Relaxed point defects in Hf3GaC2 (P63/mmc)

Each is one defect in a periodic cell, named by the atoms that it adds and removes. Nearby atoms may have rearranged, and its site needn't be the most stable one. Unless it was free, the lattice is the bulk crystal's, which may come from another functional.

Ru in place of one Ga atom (C36Ga17Hf54Ru, net moment 0.6 μB), relaxed in r2SCAN:
108
Lattice="-9.8738 0 0 4.9369 -8.551 0 0 0 19.1883" pbc="T T T"
Hf -6.579 -5.699 0.008
Hf -3.295 -5.699 0.008
Hf -4.937 -2.85 0.025
Hf -8.225 -2.848 0.008
Hf -1.649 -2.848 0.008
Hf -6.583 -0.004 0.008
Hf -3.291 -0.004 0.008
C -3.293 -7.602 1.373
C 0 -7.605 1.385
C 3.293 -7.602 1.373
C -4.937 -4.751 1.412
C -1.649 -4.749 1.385
C 1.649 -4.749 1.385
C -6.583 -1.9 1.412
C -3.291 -1.9 1.412
C 0 -1.899 1.373
Hf -1.644 -6.65 2.546
Hf 1.644 -6.65 2.546
Hf 0 -3.802 2.546
Hf -4.937 -6.682 2.583
Hf -6.595 -3.807 2.591
Hf -3.279 -3.807 2.591
Hf -8.255 -0.934 2.583
Hf -4.937 -0.936 2.591
Hf -1.619 -0.934 2.583
Ga -1.755 -8.466 4.797
Ga 1.755 -8.466 4.797
Ga -3.272 -5.838 4.797
Ga 3.272 -5.838 4.797
Ga 0 -5.701 4.797
Ga -4.937 -2.85 4.797
Ga -1.517 -2.798 4.797
Ga 1.517 -2.798 4.797
Ru 0 0 4.797
Hf -4.937 -6.682 7.011
Hf -1.644 -6.65 7.048
Hf 1.644 -6.65 7.048
Hf -6.595 -3.807 7.003
Hf -3.279 -3.807 7.003
Hf 0 -3.802 7.048
Hf -8.255 -0.934 7.011
Hf -4.937 -0.936 7.003
Hf -1.619 -0.934 7.011
C -3.293 -7.602 8.221
C 0 -7.605 8.209
C 3.293 -7.602 8.221
C -4.937 -4.751 8.182
C -1.649 -4.749 8.209
C 1.649 -4.749 8.209
C -6.583 -1.9 8.182
C -3.291 -1.9 8.182
C 0 -1.899 8.221
Hf -6.579 -5.699 9.586
Hf -3.295 -5.699 9.586
Hf 0 -5.701 9.6
Hf -4.937 -2.85 9.569
Hf -8.225 -2.848 9.586
Hf -1.649 -2.848 9.586
Hf -6.583 -0.004 9.586
Hf -3.291 -0.004 9.586
Hf 0 0 9.599
C -4.937 -6.651 10.978
C -1.647 -6.651 10.977
C 1.647 -6.651 10.977
C -6.581 -3.8 10.971
C -3.293 -3.8 10.971
C 0 -3.799 10.977
C -8.228 -0.95 10.978
C -4.937 -0.952 10.971
C -1.646 -0.95 10.978
Hf 0 -7.603 12.148
Hf -4.937 -4.748 12.145
Hf -1.647 -4.75 12.148
Hf 1.647 -4.75 12.148
Hf -6.58 -1.902 12.145
Hf -3.294 -1.902 12.145
Hf -3.291 -7.601 12.153
Hf 3.291 -7.601 12.153
Hf 0 -1.9 12.153
Ga -6.579 -5.692 14.391
Ga -3.295 -5.692 14.391
Ga 0 -5.701 14.391
Ga -8.219 -2.851 14.391
Ga -4.937 -2.85 14.391
Ga -1.655 -2.851 14.391
Ga -6.577 -0.008 14.391
Ga -3.297 -0.008 14.391
Ga 0 0 14.391
Hf -3.291 -7.601 16.63
Hf 0 -7.603 16.635
Hf 3.291 -7.601 16.63
Hf -4.937 -4.748 16.637
Hf -1.647 -4.75 16.635
Hf 1.647 -4.75 16.635
Hf -6.58 -1.902 16.637
Hf -3.294 -1.902 16.637
Hf 0 -1.9 16.63
C -4.937 -6.651 17.805
C -1.647 -6.651 17.805
C 1.647 -6.651 17.805
C -6.581 -3.8 17.812
C -3.293 -3.8 17.812
C 0 -3.799 17.805
C -8.228 -0.95 17.805
C -4.937 -0.952 17.812
C -1.646 -0.95 17.805
Hf 0 -5.701 19.182
Hf 0 0 19.183

Ru in place of one C atom (C35Ga18Hf54Ru), relaxed in r2SCAN:
108
Lattice="-9.8738 0 0 4.9369 -8.551 0 0 0 19.1883" pbc="T T T"
Hf -4.937 -2.852 0.009
Hf -6.584 0.001 0.009
Hf -3.29 0.001 0.009
C -3.292 -7.601 1.378
C 0 -7.599 1.388
C 3.292 -7.601 1.378
C -4.937 -4.751 1.378
C -1.646 -4.751 1.373
C 1.646 -4.751 1.373
C -6.584 -1.901 1.388
C -3.29 -1.901 1.388
C 0 -1.9 1.373
Hf -4.937 -6.651 2.543
Hf 0 -3.8 2.544
Hf -1.647 -6.646 2.551
Hf 1.647 -6.646 2.551
Hf -6.586 -3.804 2.551
Hf -3.288 -3.804 2.551
Hf -8.233 -0.951 2.551
Hf -4.937 -0.95 2.567
Hf -1.641 -0.951 2.551
Ga -4.937 -8.524 4.789
Ga -1.675 -8.534 4.781
Ga 1.675 -8.534 4.781
Ga -6.56 -5.714 4.789
Ga -3.314 -5.714 4.789
Ga 0 -5.681 4.786
Ga -4.937 -2.885 4.781
Ga -1.629 -2.86 4.786
Ga 1.629 -2.86 4.786
Hf -1.652 -6.647 7.017
Hf 1.652 -6.647 7.017
Hf -6.583 -3.807 7.017
Hf -3.291 -3.807 7.017
Hf 0 -3.8 7.025
Hf -4.937 -0.95 6.977
Hf -8.234 -0.947 7.017
Hf -1.64 -0.947 7.017
Hf -4.937 -6.651 7.065
C -3.295 -7.599 8.217
C 0 -7.599 8.166
C 3.295 -7.599 8.217
C -4.937 -4.754 8.217
C -1.661 -4.759 8.205
C 1.661 -4.759 8.205
C -6.584 -1.901 8.166
C -3.289 -1.901 8.166
C 0 -1.883 8.205
Hf -4.937 -2.825 9.531
Hf -6.561 -0.013 9.531
Hf -3.313 -0.013 9.531
Hf -3.276 -5.692 9.624
Hf 0 -5.69 9.565
Hf 3.276 -5.692 9.624
Hf -1.637 -2.855 9.565
Hf 1.637 -2.855 9.565
Hf 0 -0.018 9.624
C -1.607 -6.642 10.932
C 1.607 -6.642 10.932
C -6.609 -3.771 10.932
C -3.265 -3.771 10.932
C -8.216 -0.988 10.932
C -4.937 -0.95 10.915
C -1.657 -0.988 10.932
C 0 -3.8 10.974
Hf 0 -7.603 12.101
Ru -4.937 -6.651 12.067
Hf -1.645 -4.75 12.146
Hf 1.645 -4.75 12.146
Hf -6.581 -1.899 12.101
Hf -3.293 -1.899 12.101
Hf 0 -1.901 12.146
Hf -2.934 -7.807 12.226
Hf 2.934 -7.807 12.226
Hf -4.937 -4.338 12.226
Ga -4.937 -8.461 14.348
Ga -6.505 -5.746 14.348
Ga -3.369 -5.746 14.348
Ga 0 -5.758 14.367
Ga -8.178 -2.821 14.367
Ga -1.696 -2.821 14.367
Ga -4.937 -2.654 14.458
Ga -6.412 -0.098 14.458
Ga -3.461 -0.098 14.458
Hf -3.284 -7.605 16.622
Hf 3.284 -7.605 16.622
Hf -1.652 -4.754 16.6
Hf 1.652 -4.754 16.6
Hf -4.937 -4.742 16.622
Hf 0 -1.893 16.6
Hf 0 -7.607 16.662
Hf -6.577 -1.897 16.662
Hf -3.297 -1.897 16.662
C -4.937 -6.651 17.789
C -1.651 -6.644 17.797
C 1.651 -6.644 17.797
C -6.586 -3.808 17.797
C -3.288 -3.808 17.797
C 0 -3.8 17.769
C -4.937 -0.95 17.845
C -8.236 -0.949 17.797
C -1.638 -0.949 17.797
Hf -3.29 -5.7 19.177
Hf 0 -5.696 19.178
Hf 3.29 -5.7 19.177
Hf -1.641 -2.853 19.178
Hf 1.641 -2.853 19.178
Hf 0 -0.001 19.177

Cr in place of one Hf atom (C36CrGa18Hf53, net moment 1.9 μB), relaxed in r2SCAN:
108
Lattice="-9.8738 0 0 4.9369 -8.551 0 0 0 19.1883" pbc="T T T"
Hf -4.937 -8.539 0.019
Hf -1.656 -8.545 0.017
Hf 1.656 -8.545 0.017
Hf -6.572 -5.707 0.019
Hf -3.301 -5.707 0.019
Hf 0 -5.699 0.016
Hf -4.937 -2.862 0.017
Hf -1.644 -2.851 0.016
Hf 1.644 -2.851 0.016
C -3.311 -7.59 1.394
C 0 -7.598 1.408
C 3.311 -7.59 1.394
C -4.937 -4.773 1.394
C -1.654 -4.755 1.398
C 1.654 -4.755 1.398
C -6.585 -1.902 1.408
C -3.289 -1.902 1.408
C 0 -1.891 1.398
Cr -4.937 -6.651 2.414
Hf -1.67 -6.65 2.573
Hf 1.67 -6.65 2.573
Hf -6.571 -3.822 2.573
Hf -3.302 -3.822 2.573
Hf 0 -3.8 2.567
Hf -4.937 -0.95 2.568
Hf -8.241 -0.93 2.573
Hf -1.632 -0.93 2.573
Ga -4.937 -8.402 4.747
Ga -6.454 -5.775 4.747
Ga -3.42 -5.775 4.747
Ga 0 -5.698 4.793
Ga -4.937 -2.852 4.798
Ga -1.643 -2.852 4.793
Ga 1.643 -2.852 4.793
Ga -6.584 0.001 4.798
Ga -3.29 0.001 4.798
Hf -1.651 -6.653 7.017
Hf 1.651 -6.653 7.017
Hf -6.578 -3.805 7.017
Hf -3.296 -3.805 7.017
Hf 0 -3.8 7.03
Hf -4.937 -0.95 7.024
Hf -8.23 -0.944 7.017
Hf -1.644 -0.944 7.017
Hf -4.937 -6.651 7.068
C -3.286 -7.604 8.21
C 0 -7.597 8.194
C 3.286 -7.604 8.21
C -1.648 -4.752 8.196
C 1.648 -4.752 8.196
C -4.937 -4.744 8.21
C -6.586 -1.902 8.194
C -3.288 -1.902 8.194
C 0 -1.898 8.196
Hf -3.288 -5.699 9.591
Hf 0 -5.701 9.583
Hf 3.288 -5.699 9.591
Hf -4.937 -2.849 9.585
Hf -1.646 -2.85 9.583
Hf 1.646 -2.85 9.583
Hf -6.581 -0.001 9.585
Hf -3.293 -0.001 9.585
Hf 0 -0.004 9.591
C -4.937 -6.651 10.98
C -1.646 -6.651 10.975
C 1.646 -6.651 10.975
C -6.583 -3.8 10.975
C -3.291 -3.8 10.975
C 0 -3.8 10.973
C -8.228 -0.95 10.975
C -4.937 -0.95 10.974
C -1.646 -0.95 10.975
Hf 0 -7.601 12.147
Hf -1.644 -4.75 12.147
Hf 1.644 -4.75 12.147
Hf -6.582 -1.9 12.147
Hf -3.292 -1.9 12.147
Hf 0 -1.902 12.147
Hf -3.29 -7.602 12.15
Hf 3.29 -7.602 12.15
Hf -4.937 -4.749 12.15
Ga -3.288 -5.699 14.394
Ga 0 -5.707 14.395
Ga 3.288 -5.699 14.394
Ga -8.223 -2.847 14.395
Ga -4.937 -2.841 14.395
Ga -1.651 -2.847 14.395
Ga -6.575 -0.005 14.395
Ga -3.299 -0.005 14.395
Ga 0 -0.004 14.394
Hf -3.292 -7.6 16.635
Hf 0 -7.601 16.643
Hf 3.292 -7.6 16.635
Hf -4.937 -4.752 16.635
Hf -1.647 -4.751 16.642
Hf 1.647 -4.751 16.642
Hf -6.582 -1.9 16.643
Hf -3.292 -1.9 16.643
Hf 0 -1.898 16.642
C -4.937 -6.651 17.81
C -1.646 -6.65 17.814
C 1.646 -6.65 17.814
C -6.583 -3.801 17.814
C -3.291 -3.801 17.814
C 0 -3.8 17.817
C -8.229 -0.95 17.814
C -4.937 -0.95 17.827
C -1.645 -0.95 17.814

Cr in place of one Ga atom (C36CrGa17Hf54, net moment 4.5 μB), relaxed in r2SCAN:
108
Lattice="-9.8738 0 0 4.9369 -8.551 0 0 0 19.1883" pbc="T T T"
Hf 0.002 -5.699 0.003
Hf -4.935 -2.849 0.003
C -3.283 -7.596 1.351
C 0.002 -7.6 1.391
C 3.288 -7.596 1.351
C -4.935 -4.744 1.385
C -1.643 -4.749 1.391
C 1.648 -4.749 1.392
C -6.576 -1.902 1.385
C -3.294 -1.902 1.385
C 0.002 -1.906 1.351
Hf -4.934 -6.652 2.517
Hf -8.228 -0.947 2.517
Hf -1.641 -0.948 2.517
Hf -1.652 -6.655 2.558
Hf 1.657 -6.655 2.559
Hf -6.587 -3.803 2.576
Hf -3.282 -3.803 2.575
Hf 0.002 -3.788 2.559
Hf -4.935 -0.941 2.575
Ga -6.508 -5.814 4.798
Ga -3.36 -5.814 4.798
Ga 0.001 -5.7 4.798
Ga -4.932 -2.848 4.798
Ga -8.289 -2.729 4.798
Ga -1.582 -2.73 4.798
Ga -6.715 -0.003 4.798
Ga -3.155 -0.005 4.798
Cr -0.003 -0.002 4.797
Hf -1.653 -6.655 7.038
Hf 1.657 -6.655 7.037
Hf -6.587 -3.803 7.02
Hf -3.282 -3.803 7.021
Hf 0.002 -3.788 7.037
Hf -4.935 -0.941 7.021
Hf -4.934 -6.652 7.078
Hf -8.228 -0.947 7.078
Hf -1.641 -0.947 7.079
C -3.283 -7.596 8.245
C 0.002 -7.6 8.205
C 3.288 -7.596 8.245
C -4.935 -4.744 8.211
C -1.644 -4.749 8.205
C 1.648 -4.749 8.204
C -6.576 -1.902 8.211
C -3.294 -1.902 8.211
C 0.002 -1.906 8.245
Hf -4.935 -8.55 9.622
Hf -1.638 -8.549 9.603
Hf 1.643 -8.549 9.603
Hf -6.583 -5.695 9.602
Hf -3.286 -5.695 9.603
Hf 0.002 -5.699 9.593
Hf -8.224 -2.854 9.602
Hf -1.645 -2.854 9.603
Hf -4.935 -2.849 9.592
C -4.935 -6.648 10.992
C -1.642 -6.649 10.985
C 1.647 -6.649 10.985
C -6.579 -3.799 10.986
C -3.29 -3.798 10.986
C 0.002 -3.801 10.985
C -4.934 -0.95 10.986
C -8.224 -0.95 10.992
C -1.645 -0.95 10.992
Hf -3.287 -7.598 12.162
Hf 0.002 -7.598 12.156
Hf 3.292 -7.598 12.162
Hf -4.935 -4.747 12.159
Hf -1.642 -4.75 12.156
Hf 1.647 -4.75 12.156
Hf -6.578 -1.9 12.159
Hf -3.29 -1.9 12.159
Hf 0.002 -1.901 12.162
Ga -4.934 -8.549 14.392
Ga -1.637 -8.55 14.392
Ga 1.641 -8.549 14.392
Ga -6.583 -5.694 14.392
Ga -3.286 -5.694 14.392
Ga 0.002 -5.699 14.392
Ga -8.222 -2.854 14.392
Ga -1.646 -2.855 14.392
Ga -4.935 -2.849 14.392
Hf -3.287 -7.598 16.622
Hf 0.002 -7.598 16.628
Hf 3.292 -7.598 16.622
Hf -4.935 -4.747 16.625
Hf -1.642 -4.75 16.628
Hf 1.647 -4.75 16.628
Hf -6.578 -1.9 16.625
Hf -3.29 -1.9 16.625
Hf 0.002 -1.901 16.622
C -4.935 -6.647 17.792
C -1.642 -6.649 17.799
C 1.647 -6.649 17.799
C -6.579 -3.799 17.798
C -3.29 -3.798 17.798
C 0.002 -3.801 17.799
C -4.934 -0.95 17.798
C -8.224 -0.95 17.792
C -1.645 -0.95 17.792
Hf -4.934 -8.55 19.162
Hf -1.638 -8.549 19.181
Hf 1.643 -8.549 19.181
Hf -6.583 -5.695 19.182
Hf -3.286 -5.695 19.181
Hf -8.224 -2.854 19.182
Hf -1.645 -2.854 19.181

Cr in place of one C atom (C35CrGa18Hf54, net moment 2.5 μB), relaxed in r2SCAN:
108
Lattice="-9.8738 0 0 4.9369 -8.551 0 0 0 19.1883" pbc="T T T"
Hf -3.29 -5.692 0.005
Hf 0.011 -5.704 0.006
Hf -8.218 -2.855 0.006
Hf -6.558 -0.012 0.011
Hf -0.005 -0.002 0.005
C -3.282 -7.604 1.386
C 0.009 -7.605 1.384
C 3.296 -7.603 1.382
C -1.638 -4.751 1.384
C 1.654 -4.753 1.389
C -4.931 -4.75 1.382
C -6.572 -1.903 1.384
C -3.282 -1.903 1.374
C 0.006 -1.903 1.384
Hf -4.931 -6.652 2.55
Hf -3.285 -3.8 2.549
Hf -4.923 -0.956 2.545
Hf -1.641 -0.952 2.549
Hf -1.639 -6.652 2.555
Hf 1.654 -6.655 2.551
Hf -6.572 -3.802 2.551
Hf 0.005 -3.801 2.552
Hf -8.222 -0.952 2.555
Ga 4.933 -8.544 4.772
Ga -6.571 -5.705 4.769
Ga -3.297 -5.696 4.772
Ga 0 -5.7 4.771
Ga -8.226 -2.847 4.771
Ga -4.915 -2.845 4.767
Ga -1.651 -2.845 4.773
Ga -6.572 -0.004 4.767
Ga -3.282 -0.018 4.767
Hf -1.638 -6.654 6.976
Hf 1.64 -6.658 6.978
Hf -4.937 -6.648 7.002
Hf -6.577 -3.788 6.978
Hf -3.293 -3.791 6.99
Hf -0.006 -3.794 6.998
Hf -8.219 -0.951 6.976
Hf -4.927 -0.953 6.993
Hf -1.652 -0.949 6.99
C -3.29 -7.599 8.159
C 0.007 -7.6 8.152
C 3.295 -7.592 8.168
C -4.94 -4.754 8.168
C -1.657 -4.753 8.169
C 1.651 -4.751 8.164
C -6.577 -1.902 8.152
C -3.286 -1.901 8.173
C -0.001 -1.885 8.169
Hf -3.247 -5.684 9.516
Hf -0.006 -5.699 9.541
Hf 3.228 -5.661 9.507
Hf -8.23 -2.842 9.541
Hf -6.568 -0.006 9.517
Hf 0.01 -0.043 9.516
Hf -4.927 -2.859 9.557
Hf -1.647 -2.846 9.561
Hf -3.276 0 9.557
C -1.653 -6.663 10.888
C 1.637 -6.641 10.921
C -6.593 -3.794 10.921
C -3.294 -3.828 10.922
C -0.012 -3.791 10.925
C -4.915 -0.96 10.928
C -8.219 -0.933 10.888
C -1.621 -0.93 10.922
Cr -3.167 -7.669 11.846
Hf -0.026 -7.602 12.073
Hf 3.26 -7.6 12.138
Hf -1.664 -4.799 12.094
Hf -4.951 -4.72 12.138
Hf 1.622 -4.734 12.083
Hf -6.592 -1.873 12.073
Hf -3.262 -1.914 12.15
Hf 0.035 -1.855 12.094
Hf -4.278 -7.027 14.093
Ga -1.855 -8.428 14.309
Ga 0.154 -5.84 14.363
Ga 3.118 -5.598 14.383
Ga -3.286 -4.446 14.394
Ga -1.103 -3.16 14.351
Ga -8.028 -2.91 14.363
Ga -5.075 -2.58 14.356
Ga -1.079 -0.627 14.394
Ga -3.59 -0.011 14.356
Hf 0.004 -7.605 16.639
Hf 3.304 -7.589 16.618
Hf -4.939 -4.764 16.618
Hf -1.63 -4.767 16.647
Hf 1.634 -4.742 16.643
Hf -6.575 -1.898 16.639
Hf -3.25 -1.922 16.559
Hf 0.023 -1.902 16.647
Hf -3.26 -7.617 16.717
C -1.629 -6.656 17.826
C 1.644 -6.652 17.809
C -4.942 -6.645 17.836
C -6.58 -3.795 17.809
C -3.283 -3.806 17.814
C 0.005 -3.801 17.822
C -8.214 -0.958 17.826
C -4.908 -0.965 17.791
C -1.635 -0.951 17.814
Hf -6.579 -5.7 19.181
Hf -4.92 -2.854 19.166
Hf -1.645 -2.849 19.177
Hf -3.277 -0.009 19.166

Ta in place of one Hf atom (C36Ga18Hf53Ta), relaxed in r2SCAN:
108
Lattice="-9.8738 0 0 4.9369 -8.551 0 0 0 19.1883" pbc="T T T"
Hf -1.653 -8.547 0.016
Hf 1.653 -8.547 0.016
Hf -3.288 -5.699 0.001
Hf 0 -5.698 0.016
Hf 3.288 -5.699 0.001
Hf -4.937 -2.859 0.016
Hf -1.643 -2.852 0.016
Hf 1.643 -2.852 0.016
Hf 0 -0.004 0.001
C -3.318 -7.585 1.394
C 0 -7.596 1.401
C 3.318 -7.585 1.394
C -4.937 -4.781 1.394
C -1.647 -4.751 1.398
C 1.647 -4.751 1.398
C -6.587 -1.903 1.401
C -3.287 -1.903 1.401
C 0 -1.898 1.398
Ta -4.937 -6.651 2.467
Hf -1.655 -6.647 2.575
Hf 1.655 -6.647 2.575
Hf -6.581 -3.81 2.575
Hf -3.293 -3.81 2.575
Hf 0 -3.8 2.575
Hf -4.937 -0.95 2.564
Hf -8.236 -0.944 2.575
Hf -1.638 -0.944 2.575
Ga -4.937 -8.424 4.764
Ga -6.473 -5.764 4.764
Ga -3.401 -5.764 4.764
Ga 0 -5.716 4.793
Ga -8.215 -2.843 4.793
Ga -4.937 -2.844 4.798
Ga -1.659 -2.843 4.793
Ga -6.577 -0.003 4.798
Ga -3.297 -0.003 4.798
Hf -1.651 -6.653 7.021
Hf 1.651 -6.653 7.021
Hf -6.578 -3.804 7.021
Hf -3.296 -3.804 7.021
Hf 0 -3.8 7.023
Hf -4.937 -0.95 7.033
Hf -8.229 -0.945 7.021
Hf -1.645 -0.945 7.021
Hf -4.937 -6.651 7.062
C -3.287 -7.603 8.21
C 0 -7.598 8.197
C 3.287 -7.603 8.21
C -1.647 -4.751 8.191
C 1.647 -4.751 8.191
C -4.937 -4.746 8.21
C -6.585 -1.901 8.197
C -3.289 -1.901 8.197
C 0 -1.899 8.191
Hf -3.289 -5.699 9.592
Hf 0 -5.701 9.583
Hf 3.289 -5.699 9.592
Hf -4.937 -2.85 9.587
Hf -1.646 -2.85 9.583
Hf 1.646 -2.85 9.583
Hf -6.582 0 9.587
Hf -3.291 0 9.587
Hf 0 -0.003 9.592
C -4.937 -6.651 10.979
C -1.645 -6.651 10.974
C 1.645 -6.651 10.974
C -6.583 -3.8 10.974
C -3.291 -3.8 10.974
C 0 -3.8 10.97
C -8.228 -0.951 10.974
C -4.937 -0.95 10.975
C -1.646 -0.951 10.974
Hf -3.29 -7.601 12.15
Hf 0 -7.6 12.147
Hf 3.29 -7.601 12.15
Hf -4.937 -4.749 12.15
Hf -1.644 -4.75 12.146
Hf 1.644 -4.75 12.146
Hf -6.583 -1.9 12.147
Hf -3.291 -1.9 12.147
Hf 0 -1.902 12.146
Ga -3.287 -5.698 14.392
Ga 0 -5.702 14.393
Ga 3.287 -5.698 14.392
Ga -8.227 -2.85 14.393
Ga -4.937 -2.845 14.395
Ga -1.647 -2.85 14.393
Ga -6.578 -0.003 14.395
Ga -3.296 -0.003 14.395
Ga 0 -0.005 14.392
Hf -3.291 -7.601 16.636
Hf 0 -7.601 16.646
Hf 3.291 -7.601 16.636
Hf -4.937 -4.75 16.636
Hf -1.645 -4.75 16.639
Hf 1.645 -4.75 16.639
Hf -6.582 -1.9 16.646
Hf -3.292 -1.9 16.646
Hf 0 -1.901 16.639
C -4.937 -6.651 17.8
C -1.645 -6.651 17.812
C 1.645 -6.651 17.812
C -6.583 -3.8 17.812
C -3.291 -3.8 17.812
C 0 -3.8 17.813
C -8.227 -0.951 17.812
C -4.937 -0.95 17.82
C -1.646 -0.951 17.812

Ta in place of one Ga atom (C36Ga17Hf54Ta, net moment 0.6 μB), relaxed in r2SCAN:
108
Lattice="-9.8738 0 0 4.9369 -8.551 0 0 0 19.1883" pbc="T T T"
Hf 0.003 -5.699 0.01
Hf -4.934 -2.849 0.005
C -3.282 -7.595 1.331
C 3.287 -7.595 1.331
C 0.002 -1.907 1.331
C 0.002 -7.597 1.399
C -1.641 -4.75 1.399
C 1.646 -4.75 1.399
C -4.934 -4.74 1.381
C -6.572 -1.903 1.381
C -3.297 -1.903 1.38
Hf -4.934 -6.664 2.522
Hf -8.238 -0.941 2.522
Hf -1.631 -0.942 2.522
Hf -1.665 -6.662 2.566
Hf 1.67 -6.662 2.566
Hf -6.586 -3.802 2.58
Hf -3.283 -3.803 2.58
Hf 0.002 -3.774 2.566
Hf -4.935 -0.942 2.58
Ga -6.479 -5.834 4.798
Ga -3.39 -5.834 4.798
Ga 0.002 -5.7 4.798
Ga -4.934 -2.849 4.798
Ga -8.292 -2.694 4.798
Ga -1.578 -2.695 4.798
Ga -6.747 -0.019 4.798
Ga -3.123 -0.02 4.798
Ta 0 0 4.798
Hf -1.665 -6.662 7.03
Hf 1.67 -6.662 7.03
Hf -6.586 -3.803 7.016
Hf -3.283 -3.803 7.016
Hf 0.002 -3.774 7.03
Hf -4.935 -0.942 7.016
Hf -4.935 -6.664 7.074
Hf -8.239 -0.942 7.074
Hf -1.631 -0.942 7.074
C 0.002 -7.597 8.197
C -1.641 -4.751 8.197
C 1.646 -4.751 8.197
C -4.935 -4.74 8.215
C -6.572 -1.904 8.215
C -3.297 -1.904 8.215
C -3.282 -7.596 8.265
C 3.286 -7.596 8.265
C 0.002 -1.907 8.265
Hf -4.935 -8.55 9.631
Hf -1.64 -8.549 9.601
Hf 1.644 -8.55 9.601
Hf -6.582 -5.697 9.601
Hf -3.287 -5.697 9.601
Hf 0.002 -5.7 9.586
Hf -8.225 -2.853 9.601
Hf -1.645 -2.852 9.601
Hf -4.935 -2.849 9.59
C -4.935 -6.647 10.994
C -1.641 -6.648 10.986
C 1.645 -6.648 10.986
C -6.58 -3.799 10.988
C -3.289 -3.799 10.988
C 0.002 -3.802 10.986
C -8.223 -0.95 10.994
C -1.646 -0.95 10.994
C -4.935 -0.949 10.988
Hf -3.288 -7.599 12.165
Hf 0.002 -7.599 12.155
Hf 3.293 -7.599 12.165
Hf -4.935 -4.747 12.161
Hf -1.642 -4.75 12.155
Hf 1.647 -4.75 12.155
Hf -6.578 -1.9 12.161
Hf -3.291 -1.9 12.161
Hf 0.002 -1.9 12.165
Ga -4.934 -8.55 14.392
Ga -6.58 -5.693 14.392
Ga -3.289 -5.693 14.392
Ga 0.002 -5.699 14.392
Ga -8.22 -2.852 14.392
Ga -1.649 -2.852 14.392
Ga -4.935 -2.849 14.392
Ga -6.574 -0.002 14.392
Ga -3.294 -0.002 14.392
Hf -3.288 -7.599 16.619
Hf 0.003 -7.598 16.629
Hf 3.293 -7.599 16.619
Hf -4.934 -4.747 16.623
Hf -1.642 -4.75 16.629
Hf 1.647 -4.75 16.629
Hf -6.578 -1.9 16.623
Hf -3.291 -1.9 16.623
Hf 0.002 -1.9 16.619
C -4.934 -6.646 17.79
C -1.641 -6.648 17.798
C 1.645 -6.648 17.798
C -6.58 -3.799 17.797
C -3.289 -3.799 17.796
C 0.003 -3.802 17.798
C -8.223 -0.95 17.79
C -1.646 -0.95 17.79
C -4.934 -0.949 17.796
Hf -4.935 -8.549 19.153
Hf -1.64 -8.549 19.183
Hf 1.644 -8.549 19.183
Hf -6.582 -5.696 19.183
Hf -3.287 -5.696 19.183
Hf -8.224 -2.852 19.183
Hf -1.645 -2.852 19.183

Ta in place of one C atom (C35Ga18Hf54Ta), relaxed in r2SCAN:
108
Lattice="-9.8738 0 0 4.9369 -8.551 0 0 0 19.1883" pbc="T T T"
Hf 0.001 -5.707 0
Hf -8.219 -2.847 0.001
Hf -1.649 -2.844 0.001
C -3.286 -7.602 1.379
C 0.001 -7.601 1.372
C 3.29 -7.602 1.378
C -4.934 -4.745 1.379
C -1.643 -4.75 1.385
C 1.648 -4.749 1.385
C -6.578 -1.9 1.373
C -3.289 -1.897 1.373
C 0.002 -1.9 1.386
Hf -1.646 -6.652 2.55
Hf 1.648 -6.653 2.545
Hf -4.935 -6.65 2.544
Hf -6.577 -3.801 2.55
Hf -3.291 -3.798 2.545
Hf -8.223 -0.948 2.545
Hf -4.935 -0.949 2.536
Hf -1.644 -0.946 2.55
Hf 0.002 -3.8 2.551
Ga -4.931 -8.54 4.765
Ga -6.574 -5.708 4.766
Ga -3.299 -5.701 4.765
Ga 0.003 -5.714 4.765
Ga -8.214 -2.842 4.765
Ga -4.932 -2.834 4.763
Ga -1.656 -2.843 4.765
Ga -6.568 -0.009 4.762
Ga -3.305 -0.004 4.763
Hf -1.637 -6.661 6.971
Hf 1.639 -6.66 6.976
Hf -4.935 -6.65 6.994
Hf -6.574 -3.788 6.971
Hf -3.294 -3.787 6.975
Hf 0.002 -3.799 6.984
Hf -8.213 -0.951 6.975
Hf -4.935 -0.949 6.997
Hf -1.657 -0.949 6.971
C -3.293 -7.597 8.16
C 0 -7.601 8.162
C 3.297 -7.598 8.16
C -4.935 -4.754 8.16
C -1.652 -4.756 8.154
C 1.657 -4.754 8.154
C -6.579 -1.9 8.161
C -3.289 -1.897 8.161
C 0.001 -1.888 8.154
Hf -3.231 -5.664 9.497
Hf 0 -5.703 9.535
Hf 3.233 -5.667 9.497
Hf -4.927 -2.851 9.55
Hf -8.223 -2.849 9.534
Hf -1.645 -2.846 9.534
Hf 0.003 -0.067 9.497
Hf 1.645 -8.542 9.55
Hf -6.586 -0.004 9.551
C -1.667 -6.646 10.894
C 1.647 -6.64 10.92
C -6.573 -3.82 10.893
C -3.28 -3.803 10.919
C 0.002 -3.8 10.897
C -8.234 -0.955 10.92
C -4.935 -0.949 10.943
C -1.629 -0.931 10.894
Hf -3.251 -7.625 12.127
Hf -0.027 -7.582 12.117
Hf 3.251 -7.622 12.127
Hf -4.933 -4.702 12.125
Hf -1.626 -4.749 12.07
Hf 1.639 -4.734 12.07
Hf -6.581 -1.933 12.116
Hf -3.26 -1.883 12.115
Hf -0.007 -1.915 12.069
Ta -4.936 -6.64 14.303
Ga 1.48 -8.44 14.359
Ga -2.335 -6.201 14.379
Ga 0.173 -5.613 14.357
Ga -6.623 -4.616 14.379
Ga -1.656 -3.037 14.357
Ga -4.748 -2.757 14.359
Ga 1.488 -2.737 14.357
Ga -0.895 -0.57 14.379
Ga -6.588 -0.204 14.359
Hf -3.282 -7.607 16.642
Hf -0.033 -7.587 16.593
Hf 3.285 -7.604 16.642
Hf -4.933 -4.738 16.644
Hf -6.574 -1.937 16.594
Hf -3.26 -1.875 16.595
Hf -1.622 -4.744 16.658
Hf 1.633 -4.734 16.657
Hf -0.004 -1.922 16.659
C -1.654 -6.651 17.827
C -4.935 -6.65 17.838
C 1.632 -6.642 17.791
C -6.575 -3.808 17.828
C -3.274 -3.789 17.792
C 0.002 -3.8 17.83
C -8.225 -0.968 17.792
C -4.935 -0.949 17.777
C -1.639 -0.94 17.828
Hf -4.932 -8.55 19.186
Hf 1.639 -8.548 19.168
Hf -3.291 -5.698 19.185
Hf 3.293 -5.702 19.185
Hf -4.928 -2.842 19.168
Hf -6.578 -0.008 19.167
